Relaxed surfaces of Ba2PbO4 (Cmce)

Miller indices refer to the conventional cell with roughly a = 6.1 Å, b = 13.2 Å, c = 6.1 Å. A slab's termination, or an adsorbate's site, needn't be the most stable one. Unless it was free, the lattice is the bulk crystal's, which may come from another functional.

A (010) slab with CO added as an adsorbate (8 Ba, 1 C, 17 O and 4 Pb atoms), relaxed in r2SCAN with the first 14 atoms held:
30
Lattice="6.1092 0 0 0 6.1637 0 0 0 26.7041" pbc="T T F"
O 3.055 3.414 6.691
O 0 5.832 6.691
Ba 0 3.21 6.901
Ba 3.055 6.036 6.901
O 1.527 1.541 8.567
O 4.582 1.541 8.567
Pb 0 0.008 8.788
Pb 3.055 3.074 8.788
O 1.527 4.623 8.997
O 4.582 4.623 8.997
Ba 3.055 0.057 10.723
Ba 0 3.025 10.723
O 0 0.268 10.933
O 3.055 2.814 10.933
O 0.082 3.396 13.224
O 3.141 5.889 13.323
Ba 3.009 3.145 13.489
Ba 6.075 6.12 13.513
O 4.466 1.722 15.215
O 1.401 1.407 15.276
Pb 0.038 3.083 15.348
Pb 3.118 6.157 15.472
O 1.712 4.439 15.714
O 4.796 4.749 15.775
O 2.958 0.338 17.534
Ba 3.181 2.944 17.462
Ba 0.3 6.041 17.592
O 5.911 2.554 17.715
C 0.308 2.806 18.916
O 1.035 3.812 19.066

A (010) slab with CO added as an adsorbate (8 Ba, 1 C, 17 O and 4 Pb atoms), relaxed in r2SCAN with the first 14 atoms held:
30
Lattice="6.1092 0 0 0 6.1637 0 0 0 26.7041" pbc="T T F"
O 3.055 3.414 6.691
O 0 5.832 6.691
Ba 0 3.21 6.901
Ba 3.055 6.036 6.901
O 1.527 1.541 8.567
O 4.582 1.541 8.567
Pb 0 0.008 8.788
Pb 3.055 3.074 8.788
O 1.527 4.623 8.997
O 4.582 4.623 8.997
Ba 3.055 0.057 10.723
Ba 0 3.025 10.723
O 0 0.268 10.933
O 3.055 2.814 10.933
O 3.123 5.857 13.216
O 5.954 3.328 13.323
Ba 3.12 3.134 13.486
Ba 6.082 6.107 13.516
O 1.625 1.635 15.117
Pb 3.016 6.153 15.337
O 4.643 1.402 15.412
Pb 6.077 3.072 15.47
O 1.379 4.772 15.66
O 4.417 4.529 15.762
Ba 5.992 0.056 17.54
O 0.183 2.757 17.525
Ba 2.861 3.091 17.466
O 2.634 0.406 17.697
C 2.809 5.981 18.878
O 3.794 5.226 19.026

A (010) slab (8 Ba, 16 O and 4 Pb atoms), relaxed in r2SCAN with the first 14 atoms held:
28
Lattice="6.1092 0 0 0 6.1637 0 0 0 26.7041" pbc="T T F"
O 3.055 3.414 6.691
O 0 5.832 6.691
Ba 0 3.21 6.901
Ba 3.055 6.036 6.901
O 1.527 1.541 8.567
O 4.582 1.541 8.567
Pb 0 0.008 8.788
Pb 3.055 3.074 8.788
O 1.527 4.623 8.997
O 4.582 4.623 8.997
Ba 3.055 0.057 10.723
Ba 0 3.025 10.723
O 0 0.268 10.933
O 3.055 2.814 10.933
O 0.063 3.347 13.282
O 3.113 5.894 13.282
Ba 3.025 3.134 13.483
Ba 6.081 6.107 13.483
O 1.439 1.417 15.215
O 4.494 1.659 15.212
Pb 0.041 3.086 15.428
Pb 3.095 6.154 15.428
O 1.696 4.484 15.66
O 4.751 4.756 15.658
Ba 0.161 0.118 17.338
Ba 3.218 2.958 17.338
O 2.989 0.329 17.525
O 6.038 2.747 17.525

A (010) slab (8 Ba, 16 O and 4 Pb atoms), relaxed in HSE06+D4 with the first 14 atoms held:
28
Lattice="6.1092 0 0 0 6.1637 0 0 0 26.7041" pbc="T T F"
O 3.055 3.414 6.691
O 0 5.832 6.691
Ba 0 3.21 6.901
Ba 3.055 6.036 6.901
O 1.527 1.541 8.567
O 4.582 1.541 8.567
Pb 0 0.008 8.788
Pb 3.055 3.074 8.788
O 1.527 4.623 8.997
O 4.582 4.623 8.997
Ba 3.055 0.057 10.723
Ba 0 3.025 10.723
O 0 0.268 10.933
O 3.055 2.814 10.933
O 0 3.382 13.23
O 3.055 5.863 13.23
Ba 3.055 3.15 13.437
Ba 0 6.095 13.437
O 1.527 1.541 15.108
O 4.582 1.541 15.108
Pb 0 3.09 15.336
Pb 3.055 6.156 15.336
O 1.527 4.623 15.574
O 4.582 4.623 15.574
Ba 0 0.139 17.194
Ba 3.055 2.943 17.194
O 3.055 0.357 17.402
O 0 2.725 17.402

A (010) slab with CO added as an adsorbate (8 Ba, 1 C, 17 O and 4 Pb atoms), relaxed in HSE06+D4 with the first 14 atoms held:
30
Lattice="6.1092 0 0 0 6.1637 0 0 0 26.7041" pbc="T T F"
O 3.055 3.414 6.691
O 0 5.832 6.691
Ba 0 3.21 6.901
Ba 3.055 6.036 6.901
O 1.527 1.541 8.567
O 4.582 1.541 8.567
Pb 0 0.008 8.788
Pb 3.055 3.074 8.788
O 1.527 4.623 8.997
O 4.582 4.623 8.997
Ba 3.055 0.057 10.723
Ba 0 3.025 10.723
O 0 0.268 10.933
O 3.055 2.814 10.933
O 0.098 3.438 13.175
O 3.124 5.869 13.289
Ba 2.999 3.154 13.444
Ba 6.089 6.112 13.477
O 4.501 1.703 15.074
O 1.433 1.462 15.156
Pb 0.033 3.083 15.262
Pb 3.12 6.156 15.376
O 1.676 4.45 15.633
O 4.78 4.718 15.676
Ba 3.195 2.936 17.332
O 2.965 0.342 17.39
O 5.873 2.497 17.54
Ba 0.327 6.022 17.536
C 0.396 2.654 18.702
O 1.009 3.732 18.87
